Relaxed structures from a DFT study of interstitial He at the coherent twin boundary on (111) in BN (F-43m)

They can include metastable forms and reference structures, such as a clean host or a free molecule. Learned potentials proposed many of the starting structures, and made any amorphous part.

A guest at one site (B192HeN192), relaxed in r2SCAN:
385
Lattice="7.6573 -4.4209 0 0 8.8419 0 0 0 33.382" pbc="T T T"
N 6.381 -2.21 1.538
N 0.001 0 1.538
N 2.553 -0.001 1.539
N 5.105 0 1.538
N 1.277 2.21 1.539
N 3.83 2.21 1.539
N 6.383 2.211 1.538
N 0 4.421 1.538
N 2.553 4.42 1.538
N 5.107 4.421 1.538
N 1.277 6.63 1.538
N 3.829 6.63 1.538
B 5.106 -2.948 2.059
B 3.829 -0.739 2.058
B 6.38 -0.736 2.058
B -0.001 1.474 2.058
B 2.553 1.473 2.062
B 5.107 1.474 2.058
B 1.275 3.684 2.058
B 3.831 3.684 2.058
B 6.383 3.685 2.058
B 0.001 5.894 2.059
B 2.553 5.892 2.058
B 1.277 8.103 2.058
N 5.106 -2.948 3.623
N 7.654 -2.946 3.619
N 3.829 -0.742 3.619
N 6.379 -0.736 3.622
N 2.553 1.473 3.625
N 5.109 1.475 3.619
N 1.273 3.686 3.619
N 3.833 3.686 3.619
N 6.384 3.685 3.622
N 0.001 5.894 3.623
N 2.553 5.891 3.622
N 1.277 8.1 3.619
B 6.381 -3.683 4.144
B 5.105 -1.476 4.144
B 7.653 -1.471 4.137
B 1.27 0.732 4.139
B 3.836 0.732 4.139
B 6.383 0.738 4.144
B 5.111 2.95 4.137
B 2.553 2.955 4.139
B 1.275 5.157 4.144
B 3.831 5.157 4.144
B 0.001 7.366 4.144
B 2.553 7.362 4.137
N 6.378 -3.683 5.711
N 5.106 -1.478 5.711
N 7.642 -1.465 5.705
N 1.248 0.72 5.687
N 3.858 0.72 5.687
N 6.385 0.738 5.711
N 2.553 2.98 5.687
N 5.121 2.956 5.705
N 1.273 5.159 5.711
N 3.833 5.159 5.711
N 2.553 7.349 5.705
N 0 7.364 5.711
B 6.373 -2.212 6.234
B 2.553 -0.054 6.214
B 5.112 -0.004 6.228
B 7.654 0.007 6.234
B 1.23 2.237 6.214
B 3.876 2.237 6.214
B 6.39 2.209 6.234
B 2.553 4.428 6.228
B 5.109 4.428 6.234
B 7.651 4.417 6.228
B 1.272 6.624 6.234
B 3.834 6.624 6.234
He 2.553 1.473 6.757
N 6.376 -2.209 7.799
N 0.003 0.001 7.799
N 2.553 -0.035 7.823
N 5.103 0.001 7.799
N 7.653 0.004 7.799
N 1.247 2.227 7.823
N 3.859 2.227 7.823
N 6.388 2.212 7.799
N 2.553 4.418 7.799
N 5.11 4.425 7.799
N 1.275 6.625 7.799
N 3.831 6.625 7.799
B 5.105 -2.948 8.325
B 7.65 -2.943 8.332
B 3.829 -0.747 8.332
B 6.378 -0.735 8.325
B 5.114 1.478 8.332
B 1.268 3.688 8.332
B 3.838 3.688 8.332
B 6.386 3.686 8.325
B 0.001 5.894 8.325
B 2.553 5.889 8.325
B 1.277 8.095 8.332
B 2.553 1.473 8.385
N 5.105 -2.948 9.904
N 7.655 -2.949 9.909
N 3.831 -0.74 9.909
N 6.382 -0.737 9.903
N 2.553 1.473 9.923
N 5.108 1.472 9.909
N 1.276 3.687 9.909
N 3.83 3.687 9.909
N 6.381 3.684 9.903
N 0 5.894 9.904
N 2.553 5.894 9.903
N 1.274 8.102 9.909
B 6.38 -2.211 10.429
B 2.553 -0.007 10.436
B 5.107 -0.001 10.43
B 1.271 2.213 10.436
B 3.835 2.213 10.436
B 6.383 2.21 10.429
B 0 4.422 10.429
B 2.553 4.422 10.43
B 5.106 4.422 10.429
B 7.656 4.419 10.43
B 1.276 6.63 10.429
B 3.83 6.63 10.429
N 6.381 -2.211 11.991
N 0 -0.001 11.992
N 2.553 -0.002 11.994
N 5.106 -0.001 11.992
N 1.275 2.211 11.994
N 3.831 2.211 11.994
N 6.382 2.21 11.991
N 0 4.421 11.991
N 2.553 4.421 11.992
N 5.106 4.421 11.991
N 1.277 6.63 11.991
N 3.829 6.63 11.991
B 6.381 -3.684 12.512
B 5.105 -1.474 12.512
B 7.656 -1.473 12.513
B 1.276 0.736 12.513
B 3.83 0.736 12.513
B 6.382 0.737 12.512
B 2.553 2.948 12.513
B 5.107 2.948 12.513
B 1.276 5.157 12.512
B 3.829 5.157 12.512
B 0.001 7.367 12.512
B 2.553 7.366 12.513
N 6.382 -3.685 14.075
N 5.105 -1.474 14.075
N 1.277 0.736 14.075
N 3.829 0.736 14.075
N 6.381 0.736 14.075
N 0 2.947 14.075
N 2.553 2.947 14.075
N 5.106 2.947 14.075
N 1.276 5.157 14.075
N 3.829 5.157 14.075
N 0.001 7.368 14.075
N 2.553 7.367 14.075
B 5.105 -2.948 14.595
B 1.277 -0.738 14.595
B 3.829 -0.738 14.595
B 6.381 -0.737 14.595
B 0 1.473 14.595
B 2.553 1.473 14.595
B 5.106 1.473 14.595
B 1.276 3.684 14.595
B 3.829 3.684 14.595
B 6.382 3.684 14.595
B 0 5.894 14.595
B 2.553 5.894 14.595
N 5.105 -2.948 16.158
N 1.277 -0.738 16.158
N 3.829 -0.738 16.158
N 6.381 -0.737 16.158
N 0 1.473 16.158
N 2.553 1.473 16.157
N 5.105 1.473 16.158
N 1.277 3.683 16.158
N 3.829 3.683 16.158
N 6.382 3.684 16.158
N 0 5.894 16.158
N 2.553 5.894 16.158
B 3.829 -2.211 16.678
B 6.381 -2.211 16.678
B 0 -0.001 16.678
B 2.553 -0.001 16.678
B 5.105 -0.001 16.678
B 1.277 2.21 16.678
B 3.829 2.21 16.678
B 6.382 2.21 16.678
B 0 4.42 16.678
B 2.553 4.42 16.678
B 5.105 4.42 16.678
B 1.277 6.631 16.678
N 3.829 -2.211 18.24
N 6.382 -2.211 18.24
N 0 -0.001 18.24
N 2.553 -0.001 18.24
N 5.105 -0.001 18.24
N 1.277 2.21 18.24
N 3.829 2.21 18.24
N 6.382 2.21 18.24
N 0 4.42 18.24
N 2.553 4.42 18.24
N 5.105 4.42 18.24
N 1.277 6.631 18.24
B 6.382 -3.685 18.761
B 2.553 -1.474 18.761
B 5.105 -1.474 18.761
B 1.277 0.736 18.761
B 3.829 0.736 18.761
B 6.382 0.736 18.761
B 0 2.947 18.761
B 2.553 2.947 18.761
B 5.105 2.947 18.761
B 1.277 5.157 18.761
B 3.829 5.157 18.761
B 0 7.368 18.761
N 6.382 -3.685 20.323
N 2.553 -1.474 20.323
N 5.105 -1.474 20.323
N 1.277 0.736 20.323
N 3.829 0.736 20.323
N 6.382 0.736 20.323
N 0 2.947 20.323
N 2.553 2.947 20.323
N 5.105 2.947 20.323
N 1.277 5.157 20.323
N 3.829 5.157 20.323
N 0 7.368 20.323
B 5.105 -2.948 20.843
B 1.277 -0.737 20.843
B 3.829 -0.737 20.843
B 6.382 -0.737 20.843
B 0 1.473 20.843
B 2.553 1.473 20.843
B 5.105 1.473 20.843
B 1.277 3.684 20.843
B 3.829 3.684 20.843
B 6.382 3.684 20.843
B 0 5.894 20.843
B 2.553 5.894 20.843
N 5.105 -2.948 22.406
N 1.277 -0.737 22.406
N 3.829 -0.737 22.406
N 6.382 -0.737 22.406
N 0.001 1.473 22.406
N 2.553 1.473 22.406
N 5.105 1.473 22.406
N 1.277 3.684 22.406
N 3.829 3.684 22.406
N 6.382 3.684 22.406
N 0.001 5.894 22.406
N 2.553 5.894 22.406
B 3.829 -2.211 22.926
B 6.382 -2.211 22.926
B 0.001 -0.001 22.926
B 2.553 -0.001 22.926
B 5.105 -0.001 22.926
B 1.277 2.21 22.926
B 3.829 2.21 22.926
B 6.382 2.21 22.926
B 0.001 4.42 22.926
B 2.553 4.42 22.926
B 5.105 4.42 22.926
B 1.277 6.631 22.926
N 3.829 -2.211 24.488
N 6.382 -2.211 24.488
N 0.001 -0.001 24.488
N 2.553 -0.001 24.488
N 5.105 -0.001 24.488
N 1.277 2.21 24.488
N 3.829 2.21 24.488
N 6.382 2.21 24.488
N 0.001 4.42 24.488
N 2.553 4.42 24.488
N 5.105 4.42 24.488
N 1.277 6.631 24.488
B 6.382 -3.685 25.012
B 2.553 -1.474 25.012
B 5.105 -1.474 25.012
B 1.277 0.736 25.012
B 3.829 0.736 25.012
B 6.382 0.736 25.012
B 0.001 2.947 25.012
B 2.553 2.947 25.012
B 5.105 2.947 25.012
B 1.277 5.157 25.012
B 3.829 5.157 25.012
B 0.001 7.368 25.012
N 6.382 -3.685 26.587
N 2.553 -1.474 26.587
N 5.105 -1.474 26.587
N 1.277 0.736 26.587
N 3.829 0.736 26.587
N 6.382 0.736 26.587
N 0.001 2.947 26.587
N 2.553 2.947 26.587
N 5.105 2.947 26.587
N 1.277 5.157 26.587
N 3.829 5.157 26.587
N 0.001 7.368 26.587
B 3.829 -2.211 27.11
B 6.382 -2.211 27.11
B 0.001 -0.001 27.11
B 2.553 -0.001 27.11
B 5.105 -0.001 27.11
B 1.277 2.21 27.11
B 3.829 2.21 27.11
B 6.382 2.21 27.11
B 0.001 4.42 27.11
B 2.553 4.42 27.11
B 5.105 4.42 27.11
B 1.277 6.631 27.11
N 3.829 -2.211 28.672
N 6.382 -2.211 28.672
N 0.001 -0.001 28.672
N 2.553 -0.001 28.672
N 5.105 -0.001 28.672
N 1.277 2.21 28.672
N 3.829 2.21 28.672
N 6.382 2.21 28.672
N 0.001 4.42 28.672
N 2.553 4.42 28.672
N 5.105 4.42 28.672
N 1.277 6.631 28.672
B 5.105 -2.948 29.192
B 1.277 -0.737 29.192
B 3.829 -0.737 29.192
B 6.382 -0.737 29.192
B 0.001 1.473 29.192
B 2.553 1.473 29.192
B 5.105 1.473 29.192
B 1.277 3.684 29.192
B 3.829 3.684 29.192
B 6.382 3.684 29.192
B 0.001 5.894 29.192
B 2.553 5.894 29.192
N 5.106 -2.948 30.755
N 1.277 -0.737 30.755
N 3.829 -0.737 30.755
N 6.382 -0.737 30.755
N 0.001 1.473 30.755
N 2.553 1.473 30.755
N 5.105 1.473 30.755
N 1.277 3.684 30.755
N 3.829 3.684 30.755
N 6.382 3.684 30.755
N 0.001 5.894 30.755
N 2.553 5.894 30.755
B 6.382 -3.685 31.275
B 2.553 -1.474 31.275
B 5.105 -1.474 31.275
B 1.277 0.736 31.275
B 3.829 0.736 31.275
B 6.382 0.736 31.275
B 0.001 2.947 31.275
B 2.553 2.947 31.275
B 5.105 2.947 31.275
B 1.277 5.157 31.275
B 3.829 5.157 31.275
B 0.001 7.368 31.275
N 6.382 -3.684 32.837
N 2.553 -1.474 32.838
N 5.105 -1.474 32.837
N 1.277 0.736 32.838
N 3.829 0.736 32.838
N 6.382 0.736 32.837
N 0.001 2.947 32.838
N 2.553 2.947 32.838
N 5.106 2.947 32.838
N 1.277 5.157 32.837
N 3.829 5.157 32.837
N 0.001 7.368 32.837
B 3.829 -2.211 33.357
B 6.381 -2.211 33.357
B 0.001 0 33.358
B 2.553 0 33.358
B 5.105 0 33.358
B 1.277 2.21 33.358
B 3.829 2.21 33.358
B 6.382 2.21 33.357
B 0 4.421 33.357
B 2.553 4.42 33.358
B 5.106 4.421 33.357
B 1.277 6.63 33.357

A guest at one site (B192HeN192), relaxed in r2SCAN:
385
Lattice="7.6573 -4.4209 0 0 8.8419 0 0 0 33.382" pbc="T T T"
N 3.828 -2.209 1.541
N 6.38 -2.209 1.541
N 0 0.002 1.541
N 2.552 0.002 1.541
N 5.104 0.002 1.541
N 1.276 2.212 1.541
N 3.828 2.212 1.541
N 6.381 2.212 1.541
N -0.001 4.422 1.541
N 2.552 4.422 1.541
N 5.104 4.423 1.541
N 1.276 6.633 1.541
B 5.104 -2.946 2.061
B 1.276 -0.735 2.062
B 3.828 -0.735 2.061
B 6.38 -0.735 2.061
B 0 1.475 2.062
B 2.552 1.475 2.062
B 5.105 1.475 2.061
B 1.276 3.685 2.061
B 3.828 3.686 2.061
B 6.381 3.686 2.061
B -0.001 5.896 2.061
B 2.552 5.896 2.061
N 5.104 -2.945 3.624
N 7.657 -2.946 3.625
N 1.276 -0.735 3.625
N 3.828 -0.735 3.624
N 6.38 -0.735 3.624
N 2.552 1.475 3.625
N 5.105 1.476 3.624
N 1.276 3.685 3.624
N 3.829 3.686 3.624
N 6.381 3.686 3.624
N 0 5.895 3.624
N 2.552 5.895 3.624
B 6.38 -3.682 4.144
B 2.552 -1.473 4.144
B 5.103 -1.471 4.144
B 7.656 -1.472 4.144
B 1.276 0.738 4.148
B 3.829 0.739 4.144
B 6.38 0.738 4.145
B 2.553 2.949 4.144
B 5.106 2.95 4.144
B 1.276 5.158 4.144
B 3.828 5.159 4.145
B 0 7.369 4.144
N 6.378 -3.681 5.706
N 5.102 -1.471 5.707
N 7.654 -1.47 5.706
N 1.276 0.738 5.711
N 3.831 0.74 5.706
N 6.38 0.738 5.709
N 2.555 2.95 5.706
N 5.107 2.95 5.707
N 1.276 5.156 5.707
N 3.828 5.159 5.709
N -0.001 7.367 5.706
N 2.552 7.367 5.706
B 3.827 -2.21 6.23
B 6.376 -2.206 6.224
B 2.557 -0.001 6.228
B 5.105 0.003 6.23
B 7.655 0.001 6.23
B 1.276 2.218 6.228
B 3.833 2.215 6.224
B 6.381 2.211 6.23
B 2.553 4.422 6.23
B 5.104 4.424 6.23
B 7.652 4.42 6.228
B 1.276 6.627 6.224
N 6.366 -2.2 7.788
N 2.571 -0.01 7.781
N 5.107 0.004 7.795
N 7.654 0.003 7.795
N 1.276 2.235 7.781
N 3.843 2.221 7.788
N 6.381 2.209 7.795
N 2.555 4.424 7.795
N 5.102 4.424 7.795
N 7.637 4.411 7.781
N 1.276 6.616 7.788
N 3.828 6.63 7.795
B 7.615 -2.921 8.305
B 3.833 -0.738 8.317
B 6.377 -0.73 8.322
B 2.594 1.5 8.305
B 5.111 1.476 8.322
B 7.654 1.469 8.322
B 1.276 3.692 8.317
B 3.832 3.691 8.322
B 6.375 3.683 8.317
B 2.555 5.89 8.322
B 5.098 5.897 8.322
B 1.276 8.058 8.305
He 1.276 0.738 8.998
N 5.099 -2.944 9.901
N 7.616 -2.922 9.918
N 3.832 -0.738 9.899
N 6.376 -0.731 9.901
N 2.592 1.499 9.918
N 5.11 1.477 9.901
N 7.655 1.47 9.901
N 1.276 3.691 9.899
N 3.832 3.69 9.901
N 6.376 3.683 9.899
N 2.553 5.891 9.901
N 1.276 8.06 9.918
B 6.367 -2.201 10.435
B 2.567 -0.007 10.434
B 5.105 0.004 10.424
B 7.654 0.001 10.424
B 1.276 2.229 10.434
B 3.841 2.22 10.435
B 6.382 2.21 10.424
B 2.554 4.422 10.424
B 5.103 4.425 10.424
B 7.642 4.414 10.434
B 1.276 6.618 10.435
B 3.827 6.631 10.424
N 3.827 -2.209 11.989
N 6.374 -2.205 11.996
N 2.554 0 11.99
N 5.104 0.003 11.989
N 7.656 0.001 11.989
N 1.276 2.215 11.99
N 3.835 2.216 11.996
N 6.382 2.212 11.989
N 2.553 4.422 11.989
N 5.105 4.424 11.989
N 7.655 4.421 11.99
N 1.276 6.625 11.996
B 6.378 -3.681 12.512
B 5.102 -1.47 12.513
B 7.654 -1.471 12.512
B 1.276 0.738 12.508
B 3.831 0.74 12.512
B 6.38 0.738 12.51
B 2.555 2.95 12.512
B 5.107 2.95 12.513
B 1.276 5.156 12.513
B 3.828 5.159 12.51
B 0 7.367 12.512
B 2.552 7.367 12.512
N 6.38 -3.682 14.074
N 2.552 -1.473 14.074
N 5.102 -1.471 14.075
N 7.656 -1.472 14.074
N 1.276 0.738 14.072
N 3.828 0.739 14.074
N 6.38 0.738 14.073
N 2.552 2.949 14.074
N 5.106 2.95 14.075
N 1.276 5.157 14.075
N 3.828 5.159 14.073
N -0.001 7.369 14.074
B 5.104 -2.945 14.595
B 1.276 -0.735 14.594
B 3.828 -0.735 14.595
B 6.38 -0.735 14.595
B -0.001 1.475 14.594
B 2.552 1.475 14.594
B 5.105 1.476 14.595
B 1.276 3.685 14.595
B 3.829 3.686 14.595
B 6.381 3.686 14.595
B -0.001 5.895 14.595
B 2.552 5.895 14.595
N 5.104 -2.946 16.157
N 1.276 -0.735 16.157
N 3.828 -0.735 16.158
N 6.38 -0.735 16.157
N 0 1.475 16.157
N 2.552 1.475 16.157
N 5.104 1.475 16.157
N 1.276 3.685 16.158
N 3.828 3.686 16.157
N 6.381 3.686 16.158
N -0.001 5.896 16.157
N 2.552 5.896 16.157
B 3.828 -2.209 16.678
B 6.38 -2.209 16.678
B 0 0.002 16.678
B 2.552 0.002 16.678
B 5.104 0.002 16.678
B 1.276 2.212 16.678
B 3.828 2.212 16.678
B 6.381 2.212 16.678
B -0.001 4.422 16.678
B 2.552 4.422 16.678
B 5.104 4.423 16.678
B 1.276 6.633 16.678
N 3.828 -2.209 18.241
N 6.381 -2.209 18.24
N 0 0.001 18.24
N 2.552 0.001 18.24
N 5.104 0.001 18.241
N 1.276 2.212 18.24
N 3.828 2.212 18.24
N 6.381 2.212 18.241
N -0.001 4.422 18.241
N 2.552 4.422 18.241
N 5.104 4.422 18.241
N 1.276 6.633 18.24
B 6.381 -3.683 18.761
B 2.552 -1.472 18.761
B 5.104 -1.472 18.761
B 1.276 0.738 18.761
B 3.828 0.738 18.761
B 6.381 0.738 18.761
B -0.001 2.949 18.761
B 2.552 2.949 18.761
B 5.104 2.949 18.761
B 1.276 5.159 18.761
B 3.828 5.159 18.761
B -0.001 7.37 18.761
N 6.381 -3.683 20.324
N 2.552 -1.472 20.324
N 5.104 -1.472 20.323
N 1.276 0.738 20.324
N 3.828 0.738 20.324
N 6.381 0.738 20.324
N -0.001 2.949 20.324
N 2.552 2.949 20.324
N 5.104 2.949 20.323
N 1.276 5.159 20.323
N 3.828 5.159 20.324
N -0.001 7.37 20.324
B 5.104 -2.946 20.844
B 1.276 -0.735 20.844
B 3.828 -0.735 20.844
B 6.381 -0.735 20.844
B -0.001 1.475 20.844
B 2.552 1.475 20.844
B 5.104 1.475 20.844
B 1.276 3.685 20.844
B 3.828 3.685 20.844
B 6.381 3.685 20.844
B -0.001 5.896 20.844
B 2.552 5.896 20.844
N 5.104 -2.946 22.407
N 1.276 -0.736 22.407
N 3.828 -0.736 22.407
N 6.381 -0.736 22.407
N -0.001 1.475 22.407
N 2.552 1.475 22.407
N 5.104 1.475 22.407
N 1.276 3.685 22.407
N 3.828 3.685 22.407
N 6.381 3.685 22.407
N -0.001 5.896 22.407
N 2.552 5.896 22.407
B 3.828 -2.209 22.927
B 6.381 -2.209 22.927
B -0.001 0.001 22.927
B 2.552 0.001 22.927
B 5.104 0.001 22.927
B 1.276 2.212 22.927
B 3.828 2.212 22.927
B 6.381 2.212 22.927
B -0.001 4.422 22.927
B 2.552 4.422 22.927
B 5.104 4.422 22.927
B 1.276 6.633 22.927
N 3.828 -2.209 24.489
N 6.381 -2.209 24.489
N -0.001 0.001 24.489
N 2.552 0.001 24.489
N 5.104 0.001 24.489
N 1.276 2.212 24.489
N 3.828 2.212 24.489
N 6.381 2.212 24.489
N -0.001 4.422 24.489
N 2.552 4.422 24.489
N 5.104 4.422 24.489
N 1.276 6.633 24.489
B 6.381 -3.683 25.014
B 2.552 -1.472 25.014
B 5.104 -1.472 25.014
B 1.276 0.738 25.014
B 3.828 0.738 25.014
B 6.381 0.738 25.014
B -0.001 2.949 25.014
B 2.552 2.949 25.014
B 5.104 2.949 25.014
B 1.276 5.159 25.014
B 3.828 5.159 25.014
B -0.001 7.37 25.014
N 6.381 -3.683 26.589
N 2.552 -1.472 26.589
N 5.104 -1.472 26.589
N 1.276 0.738 26.589
N 3.828 0.738 26.589
N 6.381 0.738 26.589
N -0.001 2.949 26.589
N 2.552 2.949 26.589
N 5.104 2.949 26.589
N 1.276 5.159 26.589
N 3.828 5.159 26.589
N -0.001 7.37 26.589
B 3.828 -2.209 27.112
B 6.381 -2.209 27.112
B -0.001 0.001 27.112
B 2.552 0.001 27.112
B 5.104 0.001 27.112
B 1.276 2.212 27.112
B 3.828 2.212 27.112
B 6.381 2.212 27.112
B -0.001 4.422 27.112
B 2.552 4.422 27.112
B 5.104 4.422 27.112
B 1.276 6.633 27.112
N 3.828 -2.209 28.674
N 6.381 -2.209 28.674
N -0.001 0.001 28.674
N 2.552 0.001 28.674
N 5.104 0.001 28.674
N 1.276 2.212 28.674
N 3.828 2.212 28.674
N 6.381 2.212 28.674
N -0.001 4.422 28.674
N 2.552 4.422 28.674
N 5.104 4.422 28.674
N 1.276 6.633 28.674
B 5.104 -2.946 29.194
B 1.276 -0.735 29.194
B 3.828 -0.735 29.194
B 6.381 -0.735 29.194
B -0.001 1.475 29.194
B 2.552 1.475 29.194
B 5.104 1.475 29.194
B 1.276 3.685 29.194
B 3.828 3.685 29.194
B 6.381 3.685 29.194
B -0.001 5.896 29.194
B 2.552 5.896 29.194
N 5.104 -2.946 30.757
N 1.276 -0.735 30.757
N 3.828 -0.735 30.757
N 6.381 -0.735 30.757
N -0.001 1.475 30.757
N 2.552 1.475 30.757
N 5.104 1.475 30.757
N 1.276 3.686 30.757
N 3.828 3.686 30.757
N 6.381 3.686 30.757
N -0.001 5.896 30.757
N 2.552 5.896 30.757
B 6.381 -3.683 31.277
B 2.552 -1.472 31.277
B 5.104 -1.472 31.277
B 1.276 0.738 31.277
B 3.828 0.738 31.277
B 6.381 0.738 31.277
B -0.001 2.949 31.277
B 2.552 2.949 31.277
B 5.104 2.949 31.277
B 1.276 5.159 31.277
B 3.828 5.159 31.277
B -0.001 7.37 31.277
N 6.381 -3.683 32.84
N 2.552 -1.472 32.84
N 5.104 -1.472 32.84
N 1.276 0.738 32.84
N 3.828 0.738 32.84
N 6.381 0.738 32.84
N -0.001 2.949 32.84
N 2.552 2.949 32.84
N 5.104 2.949 32.84
N 1.276 5.159 32.84
N 3.828 5.159 32.84
N -0.001 7.37 32.84
B 3.828 -2.209 33.36
B 6.381 -2.209 33.361
B 0 0.002 33.361
B 2.552 0.002 33.361
B 5.104 0.002 33.36
B 1.276 2.212 33.361
B 3.828 2.212 33.361
B 6.381 2.212 33.36
B -0.001 4.422 33.36
B 2.552 4.422 33.36
B 5.104 4.422 33.36
B 1.276 6.633 33.361
